Relaxed crystal structures

SrCrTeO6 (P312), relaxed in r2SCAN:
{"group": "P312", "cell": {"a": 5.118, "c": 5.395}, "sites": [["Sr", "1a", 0, 0, 0], ["Cr", "1d", "1/3", "2/3", 0.5], ["Te", "1f", "2/3", "1/3", 0.5], ["O", "6l", 0.002, 0.3846, 0.7002]]}

FeGaTeO6 (P-31c), relaxed in r2SCAN:
{"group": "P-31c", "cell": {"a": 5.004, "c": 8.769}, "sites": [["Fe", "2b", 0, 0, 0], ["Ga", "2c", "1/3", "2/3", 0.25], ["Te", "2d", "2/3", "1/3", 0.25], ["O", "12i", 0.0072, 0.3469, 0.63]]}

PbVTeO6 (P-31c), relaxed in r2SCAN:
{"group": "P-31c", "cell": {"a": 5.185, "c": 10.691}, "sites": [["Pb", "2b", 0, 0, 0], ["V", "2c", "1/3", "2/3", 0.25], ["Te", "2d", "2/3", "1/3", 0.25], ["O", "12i", -0.0002, 0.3899, 0.6486]]}

SrVTeO6 (P-31c), relaxed in r2SCAN:
{"group": "P-31c", "cell": {"a": 5.165, "c": 10.699}, "sites": [["Sr", "2b", 0, 0, 0], ["V", "2c", "1/3", "2/3", 0.25], ["Te", "2d", "2/3", "1/3", 0.25], ["O", "12i", 0.0004, 0.3881, 0.6487]]}

NaVTeO6 (P-31c), relaxed in r2SCAN:
{"group": "P-31c", "cell": {"a": 5.077, "c": 10.21}, "sites": [["Na", "2b", 0, 0, 0], ["V", "2c", "1/3", "2/3", 0.25], ["Te", "2d", "2/3", "1/3", 0.25], ["O", "12i", 0.0069, 0.3858, 0.1463]]}

TlMnTeO6 (P312), relaxed in r2SCAN:
{"group": "P312", "cell": {"a": 5.099, "c": 5.194}, "sites": [["Tl", "1a", 0, 0, 0], ["Mn", "1d", "1/3", "2/3", 0.5], ["Te", "1f", "2/3", "1/3", 0.5], ["O", "6l", 0.0055, 0.3824, 0.705]]}

MnSnTeO6 (P321), relaxed in r2SCAN:
{"group": "P321", "cell": {"a": 8.822, "c": 4.794}, "sites": [["Mn", "3e", 0.372, 0, 0], ["Sn", "3f", 0.7003, 0, 0.5], ["Te", "1a", 0, 0, 0], ["Te", "2d", "1/3", "2/3", 0.491], ["O", "6g", 0.0949, 0.2077, 0.2248], ["O", "6g", 0.1248, 0.5896, 0.2701], ["O", "6g", 0.2237, 0.4546, 0.715]]}

GdMnTeO6 (C2/c), relaxed in r2SCAN:
{"group": "C2/c", "cell": {"a": 5.298, "b": 8.743, "c": 9.887, "beta": 91.56}, "sites": [["Gd", "4a", 0, 0, 0], ["Mn", "4e", 0, 0.3286, 0.25], ["Te", "4e", 0, 0.6657, 0.25], ["O", "8f", 0.133, 0.496, 0.3575], ["O", "8f", 0.1586, 0.1906, 0.8667], ["O", "8f", 0.1898, 0.1746, 0.3521]]}
